Relaxed structures: Im-3m Nb(110) on P-43m Cu3TaS4(110)

11 cells of Nb(110) on 2 of Cu3TaS4(110), with [1-13] along [001]; the film is strained by −0.3% and −0.3% in the plane and +0.5% along its normal. The learned potential PET-MAD placed the film on the substrate, for up to three pairs of terminations. DFT then relaxed up to 6 Å on each side of the interface, with the rest of the substrate held and the rest of the film rigid, and the same atoms of each slab alone.

The interface (Cu30Nb55S40Ta10), relaxed in r2SCAN+rVV10:
135
Lattice="5.4481 0 0 0 15.4094 0 0 0 43.2" pbc="T T F"
S 4.171 4.212 7.092
S 4.171 11.917 7.092
Cu 2.97 6 7.543
Cu 2.97 13.704 7.543
Ta 2.741 3.852 8.907
Ta 2.741 11.557 8.907
S 1.366 2.035 8.951
Cu 0.016 3.923 9.005
S 1.366 9.74 8.951
Cu 0.016 11.628 9.005
S 1.402 5.798 9.093
S 1.402 13.502 9.093
S 4.036 3.804 10.823
S 4.036 11.508 10.823
Cu 2.653 1.918 10.868
Cu 2.778 5.724 10.944
S 4.054 7.703 10.942
Cu 2.653 9.622 10.868
Cu 2.778 13.429 10.944
S 4.054 15.408 10.942
Cu 0 0 12.822
Ta 2.724 0 12.822
S 1.391 1.885 12.822
S 1.391 5.819 12.822
Cu 0 7.705 12.822
Ta 2.724 7.705 12.822
S 1.391 9.59 12.822
S 1.391 13.524 12.822
S 4.057 0 14.707
Cu 2.724 1.926 14.748
Cu 2.724 5.779 14.748
S 4.057 7.705 14.707
Cu 2.724 9.631 14.748
Cu 2.724 13.483 14.748
S 4.057 3.852 14.789
S 4.057 11.557 14.789
S 1.391 1.967 16.674
Cu 0 3.852 16.674
Ta 2.724 3.852 16.674
S 1.391 5.738 16.674
S 1.391 9.672 16.674
Cu 0 11.557 16.674
Ta 2.724 11.557 16.674
S 1.391 13.443 16.674
S 4.057 0 18.641
Cu 2.724 1.926 18.601
S 4.057 3.852 18.56
Cu 2.724 5.779 18.601
S 4.057 7.705 18.641
Cu 2.724 9.631 18.601
S 4.057 11.557 18.56
Cu 2.724 13.483 18.601
Cu 0 0 20.527
Ta 2.724 0 20.527
S 1.391 1.885 20.527
S 1.391 5.819 20.527
Cu 0 7.705 20.527
Ta 2.724 7.705 20.527
S 1.391 9.59 20.527
S 1.391 13.524 20.527
Cu 3.133 9.85 22.094
Cu 2.795 2.034 22.331
S 4.064 0.043 22.388
S 4.074 7.71 22.433
Cu 2.917 13.392 22.449
S 3.841 3.966 22.491
Cu 2.59 5.879 22.526
S 4.415 11.657 22.486
S 1.192 1.93 23.995
Cu 4.968 3.287 24.459
Ta 2.31 4.018 24.45
Ta 3.232 11.192 24.487
Cu 3.9 8.505 24.596
Cu 0.323 12.011 24.568
Cu 3.338 1.433 24.79
S 1.53 6.373 24.823
S 2.256 13.341 24.823
S 1.175 9.846 24.884
S 4.325 5.343 25.248
S 5.054 15.087 25.322
Nb 0.963 1.874 26.56
Nb 5.388 7.476 26.703
Nb 4.83 10.294 26.682
Nb 4.237 13.068 26.699
Nb 0.542 4.669 26.838
Nb 2.442 8.933 26.811
Nb 3.481 3.333 26.858
Nb 2.895 6.175 26.927
Nb 1.799 11.671 26.859
Nb 1.394 14.469 26.898
Nb 3.795 0.54 27.144
Nb 0.383 12.377 29.143
Nb 2.318 1.218 29.232
Nb 4.883 2.601 29.17
Nb 1.928 4.022 29.195
Nb 4.418 5.413 29.207
Nb 1.415 6.836 29.17
Nb 3.89 8.213 29.153
Nb 0.869 9.596 29.151
Nb 3.359 10.988 29.16
Nb 2.874 13.777 29.208
Nb 5.348 15.194 29.223
Nb 3.866 0.499 31.494
Nb 0.894 1.9 31.494
Nb 3.37 3.301 31.494
Nb 0.399 4.702 31.494
Nb 2.875 6.103 31.494
Nb 5.351 7.503 31.494
Nb 2.38 8.904 31.494
Nb 4.856 10.305 31.494
Nb 1.885 11.706 31.494
Nb 4.361 13.107 31.494
Nb 1.389 14.508 31.494
Nb 2.376 1.198 33.849
Nb 4.852 2.599 33.849
Nb 1.881 3.999 33.849
Nb 4.357 5.4 33.849
Nb 1.385 6.801 33.849
Nb 3.862 8.202 33.849
Nb 0.89 9.603 33.849
Nb 3.367 11.004 33.849
Nb 0.395 12.405 33.849
Nb 2.871 13.806 33.849
Nb 5.348 15.206 33.849
Nb 3.857 0.501 36.082
Nb 0.886 1.902 36.082
Nb 3.362 3.303 36.082
Nb 0.39 4.704 36.082
Nb 2.867 6.105 36.082
Nb 5.343 7.505 36.082
Nb 2.371 8.906 36.082
Nb 4.848 10.307 36.082
Nb 1.876 11.708 36.082
Nb 4.353 13.109 36.082
Nb 1.381 14.51 36.082

The strained slab of Im-3m Nb(110) alone (Nb55), relaxed in r2SCAN+rVV10:
55
Lattice="5.4481 0 0 0 15.4094 0 0 0 22.4" pbc="T T F"
Nb 3.852 0.477 6.609
Nb 0.88 1.878 6.609
Nb 3.357 3.279 6.609
Nb 0.385 4.679 6.609
Nb 2.861 6.08 6.609
Nb 5.338 7.481 6.609
Nb 2.366 8.882 6.609
Nb 4.842 10.283 6.609
Nb 1.871 11.684 6.609
Nb 4.347 13.085 6.609
Nb 1.375 14.485 6.609
Nb 2.368 1.177 8.86
Nb 4.844 2.578 8.86
Nb 1.872 3.979 8.86
Nb 4.349 5.38 8.86
Nb 1.377 6.781 8.86
Nb 3.853 8.182 8.86
Nb 0.882 9.582 8.86
Nb 3.358 10.983 8.86
Nb 0.386 12.384 8.86
Nb 2.863 13.785 8.86
Nb 5.339 15.186 8.86
Nb 3.854 0.477 11.197
Nb 0.882 1.878 11.197
Nb 3.359 3.279 11.197
Nb 0.387 4.679 11.197
Nb 2.864 6.08 11.197
Nb 5.34 7.481 11.197
Nb 2.368 8.882 11.197
Nb 4.845 10.283 11.197
Nb 1.873 11.684 11.197
Nb 4.349 13.085 11.197
Nb 1.378 14.485 11.197
Nb 2.364 1.176 13.552
Nb 4.841 2.576 13.552
Nb 1.869 3.977 13.552
Nb 4.346 5.378 13.552
Nb 1.374 6.779 13.552
Nb 3.85 8.18 13.552
Nb 0.879 9.581 13.552
Nb 3.355 10.982 13.552
Nb 0.383 12.382 13.552
Nb 2.86 13.783 13.552
Nb 5.336 15.184 13.552
Nb 3.846 0.479 15.785
Nb 0.874 1.88 15.785
Nb 3.35 3.281 15.785
Nb 0.379 4.682 15.785
Nb 2.855 6.082 15.785
Nb 5.331 7.483 15.785
Nb 2.36 8.884 15.785
Nb 4.836 10.285 15.785
Nb 1.865 11.686 15.785
Nb 4.341 13.087 15.785
Nb 1.369 14.488 15.785
